Relaxed structures: I4/mmm MoSi2(101) on I4/mcm W2B(211)

5 cells of MoSi2(101) on 2 of W2B(211), with [10-1] along [11-3]; the film is strained by +2.2% and −3.7% in the plane and +0.1% along its normal. The learned potential PET-MAD placed the film on the substrate, for up to three pairs of terminations. DFT then relaxed up to 6 Å on each side of the interface, with the rest of the substrate held and the rest of the film rigid, and the same atoms of each slab alone.

The interface (24 B, 20 Mo, 40 Si and 48 W atoms), relaxed in r2SCAN+rVV10:
132
Lattice="3.6976 7.2473 0 -5.4687 7.2473 0 0 0 38.4" pbc="T T F"
B 0.942 3.391 7.285
B 0.056 10.638 7.285
W -1.242 6.94 7.509
W 3.341 6.94 7.509
W -1.359 3.904 7.623
W -2.245 11.151 7.623
B -0.114 2.01 7.705
B -0.999 9.258 7.705
W -3.366 8.649 7.758
W 1.217 8.649 7.758
W -3.578 5.61 7.964
W 1.005 5.61 7.964
B -2.519 7.131 9.416
B 2.064 7.131 9.416
W 0.876 3.412 9.579
W -0.01 10.659 9.579
W -1.306 5.152 9.847
W -4.766 7.669 9.789
W -0.183 7.668 9.789
W -2.192 12.4 9.847
W -1.438 2.178 10.137
W -2.324 9.425 10.137
B -3.567 5.696 10.319
B 1.016 5.696 10.319
B -0.362 3.785 11.562
B -1.248 11.033 11.562
W -2.463 7.218 11.704
W 2.12 7.218 11.704
W -2.604 4.214 12.026
W 1.979 4.214 12.026
W 0.79 1.816 12.073
W -0.096 9.064 12.073
W -0.188 6.051 12.424
W -1.073 13.299 12.424
B -1.502 2.155 12.6
B -2.387 9.402 12.6
B -3.62 7.693 13.698
B 0.963 7.693 13.698
W -0.351 3.796 13.874
W -1.236 11.043 13.874
W -0.424 0.793 14.23
W -1.321 8.037 14.222
W -2.55 5.649 14.284
W 2.025 5.641 14.287
W -3.527 9.887 14.647
W 1.051 9.881 14.62
B -0.261 6 14.806
B -1.129 13.252 14.791
B -1.524 4.234 15.924
W 0.897 7.644 16.042
B -2.418 11.482 16
W -3.7 7.646 16.097
W 0.782 4.625 16.433
W -0.096 11.883 16.432
W -0.395 2.21 16.514
W -1.303 9.478 16.455
W -1.426 6.476 16.809
W 3.148 6.479 16.787
B 1.041 9.899 16.942
B -3.523 9.929 17.02
B -0.253 8.078 18.007
B -4.921 8.015 18.22
W -1.524 4.235 18.261
W -2.415 11.568 18.413
W -3.796 6.013 18.648
W 0.753 6.07 18.596
W -2.567 8.424 18.619
W 1.948 8.52 18.665
W -0.192 10.156 18.938
W 0.75 2.98 19.05
B 3.188 6.674 19.069
B -1.613 6.231 19.325
Si -0.54 7.717 20.236
Si -1.377 3.091 20.523
Si 2.202 5.816 20.61
Si -0.497 11.843 20.675
Si -3.685 8.83 20.795
Mo -0.133 5.16 21.281
Mo -0.475 0.831 21.39
Mo -2.968 6.639 21.421
Mo -2.638 10.921 21.527
Mo 0.292 9.545 21.591
Si 0.534 2.958 22.433
Si 0.961 7.25 22.409
Si -2.337 4.38 22.47
Si -1.901 8.682 22.503
Si -1.557 13.078 22.481
Si 1.654 4.968 23.403
Si -1.261 6.423 23.357
Si -4.199 7.896 23.402
Si 2.053 9.322 23.405
Si -0.9 10.787 23.459
Mo -0.589 4.174 24.389
Mo -3.52 5.631 24.409
Mo 2.714 7.068 24.378
Mo -0.192 8.498 24.42
Mo -3.146 9.965 24.422
Si 0.084 1.899 25.414
Si 0.469 6.246 25.407
Si -2.446 7.695 25.41
Si 0.861 10.599 25.414
Si -2.075 12.049 25.419
Si 1.14 3.968 26.384
Si -1.787 5.418 26.384
Si -4.714 6.867 26.384
Si 1.525 8.317 26.384
Si -1.402 9.766 26.384
Mo -1.113 3.143 27.351
Mo 2.199 6.042 27.351
Mo -0.728 7.491 27.351
Mo -3.655 8.941 27.351
Mo -0.343 11.84 27.351
Si -0.432 0.877 28.381
Si -0.047 5.226 28.381
Si -2.974 6.675 28.381
Si 0.338 9.574 28.381
Si -2.589 11.024 28.381
Si 0.628 2.956 29.352
Si -2.299 4.406 29.352
Si 1.013 7.305 29.352
Si -1.914 8.754 29.352
Si -1.529 13.102 29.352
Mo -1.607 2.159 30.265
Mo 1.705 5.058 30.265
Mo -1.222 6.508 30.265
Mo -4.149 7.957 30.265
Mo -0.837 10.856 30.265
Si -0.528 4.255 31.167
Si -3.455 5.705 31.167
Si 2.785 7.154 31.167
Si -0.142 8.604 31.167
Si -3.07 10.053 31.167

The strained slab of I4/mmm MoSi2(101) alone (20 Mo and 40 Si atoms), relaxed in r2SCAN+rVV10:
60
Lattice="3.6976 7.2473 0 -5.4687 7.2473 0 0 0 24" pbc="T T F"
Si -1.148 3.031 6.735
Si 2.164 5.929 6.735
Si -0.763 7.379 6.735
Si -3.69 8.828 6.735
Si -0.378 11.727 6.735
Mo -0.443 0.792 7.615
Mo -0.058 5.141 7.614
Mo -2.985 6.59 7.614
Mo 0.327 9.489 7.614
Mo -2.6 10.939 7.614
Si 0.634 2.903 8.533
Si -2.293 4.352 8.533
Si 1.019 7.251 8.533
Si -1.908 8.701 8.533
Si -1.522 13.049 8.533
Si 1.69 4.978 9.49
Si -1.237 6.427 9.49
Si -4.164 7.877 9.491
Si 2.075 9.326 9.491
Si -0.852 10.775 9.49
Mo -0.559 4.156 10.527
Mo -3.486 5.605 10.527
Mo 2.753 7.055 10.527
Mo -0.174 8.504 10.527
Mo -3.101 9.954 10.527
Si 0.121 1.889 11.502
Si 0.507 6.238 11.502
Si -2.42 7.687 11.502
Si 0.892 10.586 11.502
Si -2.035 12.036 11.502
Si 1.173 3.96 12.483
Si -1.754 5.409 12.483
Si -4.681 6.859 12.483
Si 1.558 8.308 12.483
Si -1.369 9.758 12.483
Mo -1.08 3.135 13.45
Mo 2.232 6.034 13.45
Mo -0.695 7.483 13.45
Mo -3.622 8.932 13.45
Mo -0.31 11.831 13.45
Si -0.399 0.869 14.48
Si -0.014 5.217 14.48
Si -2.941 6.667 14.48
Si 0.371 9.566 14.48
Si -2.556 11.015 14.48
Si 0.661 2.948 15.451
Si -2.266 4.397 15.451
Si 1.046 7.296 15.451
Si -1.881 8.746 15.451
Si -1.496 13.094 15.451
Mo -1.574 2.151 16.365
Mo 1.738 5.05 16.365
Mo -1.189 6.499 16.365
Mo -4.116 7.949 16.365
Mo -0.804 10.848 16.365
Si -0.495 4.247 17.267
Si -3.422 5.697 17.267
Si 2.817 7.146 17.267
Si -0.11 8.595 17.267
Si -3.037 10.045 17.267
